Relaxed surfaces of CoNi4Cu11 (R3m)

Miller indices refer to the conventional cell with roughly a = 5.0 Å, c = 24.7 Å. A slab's termination, or an adsorbate's site, needn't be the most stable one. Unless it was free, the lattice is the bulk crystal's, which may come from another functional.

A (0001) slab (1 Co, 11 Cu and 4 Ni atoms, net moment 3.7 μB), relaxed in r2SCAN with the first 8 atoms held:
16
Lattice="5.0032 0 0 -2.5016 4.3329 0 0 0 20.3012" pbc="T T F"
Cu 2.502 0 5.836
Cu 1.251 2.166 5.836
Cu 3.752 2.166 5.836
Cu 0 0 5.866
Ni 1.256 0.725 7.879
Ni 3.747 0.725 7.879
Co 0 2.889 7.86
Ni 2.502 2.882 7.879
Cu 0 1.44 9.915
Ni 2.502 1.444 9.895
Cu -1.255 3.613 9.915
Cu 1.255 3.613 9.915
Cu 2.502 0.005 11.94
Cu 1.255 2.164 11.94
Cu 3.748 2.164 11.94
Cu 0 0 11.981

A (0001) slab with H added as an adsorbate (1 Co, 11 Cu, 1 H and 4 Ni atoms, net moment 2.9 μB), relaxed in r2SCAN with the first 8 atoms held:
17
Lattice="5.0032 0 0 -2.5016 4.3329 0 0 0 20.3012" pbc="T T F"
Cu 0 0 5.824
Cu 2.502 0.005 5.863
Cu 1.255 2.164 5.863
Cu 3.748 2.164 5.863
Cu 0 1.442 7.888
Ni 2.502 1.444 7.907
Cu -1.253 3.612 7.888
Cu 1.253 3.612 7.888
Ni 1.257 0.726 9.905
Ni 3.746 0.726 9.905
Ni 2.501 2.881 9.905
Co 0 2.889 10.011
Cu 0 0 11.893
Cu 2.501 0.016 12.005
Cu 1.265 2.159 12.005
Cu 3.738 2.159 12.005
H 2.502 1.444 12.983

A (0001) slab with H added as an adsorbate (1 Co, 11 Cu, 1 H and 4 Ni atoms, net moment 3 μB), relaxed in r2SCAN with the first 8 atoms held:
17
Lattice="5.0032 0 0 -2.5016 4.3329 0 0 0 20.3012" pbc="T T F"
Cu 2.502 0 5.836
Cu 1.251 2.166 5.836
Cu 3.752 2.166 5.836
Cu 0 0 5.866
Ni 1.256 0.725 7.879
Ni 3.747 0.725 7.879
Co 0 2.889 7.86
Ni 2.502 2.882 7.879
Cu 0 1.441 9.896
Cu -1.253 3.612 9.896
Cu 1.253 3.612 9.896
Ni 2.502 1.444 9.974
Cu 0 0 11.925
Cu -1.246 2.169 11.981
Cu 1.246 2.169 11.981
Cu 0 4.328 11.981
H 0 2.889 12.944

A (0001) slab with H added as an adsorbate (1 Co, 11 Cu, 1 H and 4 Ni atoms, net moment 3 μB), relaxed in r2SCAN with the first 8 atoms held:
17
Lattice="5.0032 0 0 -2.5016 4.3329 0 0 0 20.3012" pbc="T T F"
Cu 0 0 5.824
Cu 2.502 0.005 5.863
Cu 1.255 2.164 5.863
Cu 3.748 2.164 5.863
Cu 0 1.442 7.888
Ni 2.502 1.444 7.907
Cu -1.253 3.612 7.888
Cu 1.253 3.612 7.888
Ni 1.251 0.729 9.939
Ni 3.752 0.729 9.939
Ni 2.502 2.879 9.884
Co 0 2.876 9.962
Cu 1.263 2.148 11.994
Cu 3.741 2.148 11.994
Cu 0 4.322 11.953
Cu 2.502 4.296 11.97
H 2.502 2.843 12.962

A (0001) slab with S added as an adsorbate (1 Co, 11 Cu, 4 Ni and 1 S atoms, net moment 3.3 μB), relaxed in r2SCAN with the first 8 atoms held:
17
Lattice="5.0032 0 0 -2.5016 4.3329 0 0 0 20.3012" pbc="T T F"
Cu 2.502 0 5.836
Cu 1.251 2.166 5.836
Cu 3.752 2.166 5.836
Cu 0 0 5.866
Ni 1.256 0.725 7.879
Ni 3.747 0.725 7.879
Co 0 2.889 7.86
Ni 2.502 2.882 7.879
Cu 0 1.437 9.907
Ni 2.502 1.444 9.939
Cu -1.257 3.614 9.907
Cu 1.257 3.614 9.907
Cu 0 0 11.972
Cu 2.502 0.036 11.973
Cu 1.282 2.148 11.973
Cu 3.721 2.148 11.973
S 0 2.889 13.606

A (0001) slab with S added as an adsorbate (1 Co, 11 Cu, 4 Ni and 1 S atoms, net moment 3.4 μB), relaxed in r2SCAN with the first 8 atoms held:
17
Lattice="5.0032 0 0 -2.5016 4.3329 0 0 0 20.3012" pbc="T T F"
Cu 0 0 5.824
Cu 2.502 0.005 5.863
Cu 1.255 2.164 5.863
Cu 3.748 2.164 5.863
Cu 0 1.442 7.888
Ni 2.502 1.444 7.907
Cu -1.253 3.612 7.888
Cu 1.253 3.612 7.888
Ni 1.26 0.728 9.907
Ni 3.743 0.728 9.907
Ni 2.502 2.878 9.907
Co 0 2.889 9.993
Cu 0 0 11.917
Cu -1.235 2.175 12.004
Cu 1.236 2.175 12.004
Cu 0 4.315 12.004
S 2.502 1.444 13.653

A (0001) slab with S added as an adsorbate (1 Co, 11 Cu, 4 Ni and 1 S atoms, net moment 3.1 μB), relaxed in r2SCAN with the first 8 atoms held:
17
Lattice="5.0032 0 0 -2.5016 4.3329 0 0 0 20.3012" pbc="T T F"
Cu 0 0 5.824
Cu 2.502 0.005 5.863
Cu 1.255 2.164 5.863
Cu 3.748 2.164 5.863
Cu 0 1.442 7.888
Ni 2.502 1.444 7.907
Cu -1.253 3.612 7.888
Cu 1.253 3.612 7.888
Ni 1.264 0.73 9.928
Ni 3.74 0.73 9.928
Co 0 2.889 9.923
Ni 2.502 2.874 9.928
Cu 0 0 11.939
Cu 2.502 0.023 11.994
Cu 1.271 2.155 11.994
Cu 3.732 2.155 11.994
S 0 2.889 13.641
